Relaxed structures from a DFT study of Sc on Zn's site at the intrinsic stacking fault on (111) in ZnTe (F-43m)

They can include metastable forms and reference structures, such as a clean host or a free molecule. Learned potentials proposed many of the starting structures, and made any amorphous part.

A guest at one site (ScTe96Zn95, charge +1), relaxed in r2SCAN:
192
Lattice="12.9704 -7.4884 0 0 14.9769 0 0 0 28.2747" pbc="T T T"
Zn 10.796 -3.667 0.008
Zn 4.397 -0.028 0.007
Zn 10.747 3.695 0.007
Zn 2.174 3.823 0.007
Zn 8.574 7.461 0.007
Zn 2.223 11.183 0.007
Te 6.484 -3.743 2.636
Te 10.8 -3.736 2.642
Te 4.334 0.004 2.641
Te 8.647 0.001 2.636
Te 6.487 3.746 2.636
Te 10.807 3.735 2.641
Te 2.17 3.752 2.641
Te 0 7.487 2.636
Te 4.323 7.489 2.636
Te 8.636 7.492 2.642
Te 2.164 11.223 2.641
Te 0 0.001 2.769
Zn 8.638 -4.986 3.535
Zn 6.496 -1.252 3.534
Zn 10.807 -1.236 3.534
Zn 4.333 2.502 3.535
Zn 8.638 2.49 3.534
Zn 6.474 6.237 3.534
Zn 2.163 6.252 3.534
Zn 0 9.974 3.534
Zn 4.332 9.979 3.534
Zn 2.225 -1.284 3.568
Zn 0 2.57 3.568
Zn 10.745 6.205 3.568
Te 8.644 -4.99 6.17
Te 2.17 -1.252 6.191
Te 6.487 -1.248 6.171
Te 10.808 -1.245 6.17
Te 0 2.506 6.191
Te 4.325 2.498 6.17
Te 8.645 2.495 6.17
Te 2.162 6.243 6.17
Te 6.483 6.241 6.171
Te 10.8 6.236 6.191
Te 0 9.983 6.169
Te 4.325 9.984 6.17
Zn 10.801 -6.235 7.06
Zn 4.336 -2.503 7.067
Zn 8.648 -2.494 7.058
Zn 6.486 1.247 7.058
Zn 10.807 1.249 7.058
Zn 2.169 1.253 7.06
Zn 0 5.008 7.067
Zn 4.322 4.995 7.058
Zn 8.634 4.985 7.067
Zn 2.164 8.738 7.058
Zn 6.484 8.735 7.058
Zn 0 12.473 7.06
Te 10.808 -6.239 9.698
Te 4.326 -2.497 9.702
Te 8.647 -2.495 9.696
Te 2.162 1.249 9.698
Te 6.485 1.248 9.696
Te 10.808 1.249 9.696
Te 0 4.996 9.702
Te 4.323 4.993 9.696
Te 8.644 4.991 9.702
Te 2.162 8.738 9.696
Te 6.485 8.737 9.696
Te 0 12.481 9.697
Zn 6.488 -3.745 10.586
Zn 10.808 -3.742 10.584
Zn 0 0.001 10.583
Zn 4.325 0.001 10.584
Zn 8.647 0.001 10.583
Zn 2.162 3.746 10.584
Zn 6.482 3.743 10.586
Zn 10.808 3.744 10.584
Zn 0 7.493 10.586
Zn 4.323 7.489 10.583
Zn 8.645 7.489 10.584
Zn 2.162 11.232 10.584
Te 6.486 -3.744 13.236
Te 10.808 -3.744 13.235
Te 0 0 13.235
Te 4.323 0.001 13.235
Te 8.647 0 13.235
Te 2.162 3.744 13.235
Te 6.484 3.744 13.236
Te 10.809 3.744 13.235
Te 0 7.49 13.236
Te 4.323 7.489 13.235
Te 8.647 7.489 13.235
Te 2.161 11.233 13.235
Zn 10.808 -6.24 14.123
Zn 4.323 -2.496 14.121
Zn 8.647 -2.495 14.123
Zn 2.161 1.248 14.123
Zn 6.485 1.248 14.123
Zn 10.808 1.248 14.123
Zn 0 4.993 14.121
Zn 4.323 4.993 14.123
Zn 8.647 4.993 14.121
Zn 2.162 8.737 14.123
Zn 6.485 8.736 14.123
Zn 0 12.481 14.123
Te 10.809 -6.24 16.778
Te 4.323 -2.495 16.775
Te 8.647 -2.495 16.777
Te 2.162 1.248 16.778
Te 6.486 1.248 16.777
Te 10.808 1.248 16.777
Te 0 4.992 16.775
Te 4.324 4.993 16.777
Te 8.648 4.993 16.775
Te 2.162 8.736 16.777
Te 6.485 8.737 16.778
Te 0 12.481 16.778
Zn 6.484 -3.743 17.652
Zn 10.809 -3.743 17.654
Zn 0 0 17.655
Zn 4.324 0 17.654
Zn 8.647 0 17.657
Zn 2.162 3.745 17.653
Zn 6.486 3.745 17.653
Zn 10.808 3.744 17.653
Zn 0 7.488 17.652
Zn 4.324 7.489 17.657
Zn 8.647 7.489 17.654
Zn 2.162 11.233 17.654
Te 6.481 -3.741 20.302
Te 10.807 -3.743 20.304
Te 0 0 20.306
Te 4.325 0.001 20.304
Te 8.647 0 20.307
Te 2.163 3.746 20.304
Te 6.49 3.747 20.302
Te 10.808 3.743 20.304
Te 0 7.484 20.302
Te 4.323 7.489 20.307
Te 8.645 7.489 20.304
Te 2.162 11.231 20.304
Zn 8.642 -4.989 21.165
Zn 2.164 -1.249 21.167
Zn 6.486 -1.247 21.179
Zn 10.808 -1.247 21.179
Zn 0 2.499 21.167
Zn 4.328 2.499 21.165
Zn 8.647 2.496 21.178
Zn 2.162 6.241 21.178
Zn 6.484 6.241 21.179
Zn 10.806 6.239 21.167
Zn 0 9.979 21.165
Zn 4.324 9.984 21.178
Te 8.63 -4.982 23.82
Te 2.171 -1.253 23.828
Te 6.487 -1.248 23.834
Te 10.808 -1.247 23.834
Te 0 2.507 23.828
Te 4.34 2.506 23.82
Te 8.646 2.495 23.834
Te 2.162 6.242 23.834
Te 6.484 6.241 23.834
Te 10.8 6.236 23.828
Te 0 9.966 23.82
Te 4.324 9.984 23.834
Zn 10.795 -6.232 24.635
Zn 2.176 1.256 24.636
Zn 0 12.465 24.637
Zn 4.335 -2.502 24.711
Zn 8.649 -2.49 24.713
Zn 6.489 1.244 24.713
Zn 10.803 1.248 24.713
Zn 0 5.006 24.711
Zn 4.321 4.998 24.713
Zn 8.636 4.986 24.711
Zn 2.168 8.736 24.713
Zn 6.482 8.732 24.713
Te 10.7 -6.177 27.326
Te 2.271 1.312 27.327
Te 0 12.356 27.327
Te 4.332 -2.501 27.366
Te 8.633 -2.483 27.367
Te 10.805 1.23 27.367
Te 6.503 1.255 27.367
Te 0 5.003 27.366
Te 4.338 5.005 27.367
Te 8.638 4.988 27.366
Te 2.165 8.718 27.366
Te 6.468 8.743 27.367
Zn 6.491 -3.747 28.271
Sc 0.001 0.001 28.262
Zn 8.647 0.001 28.271
Zn 6.48 3.742 28.271
Zn 0 7.495 28.271
Zn 4.323 7.489 28.271
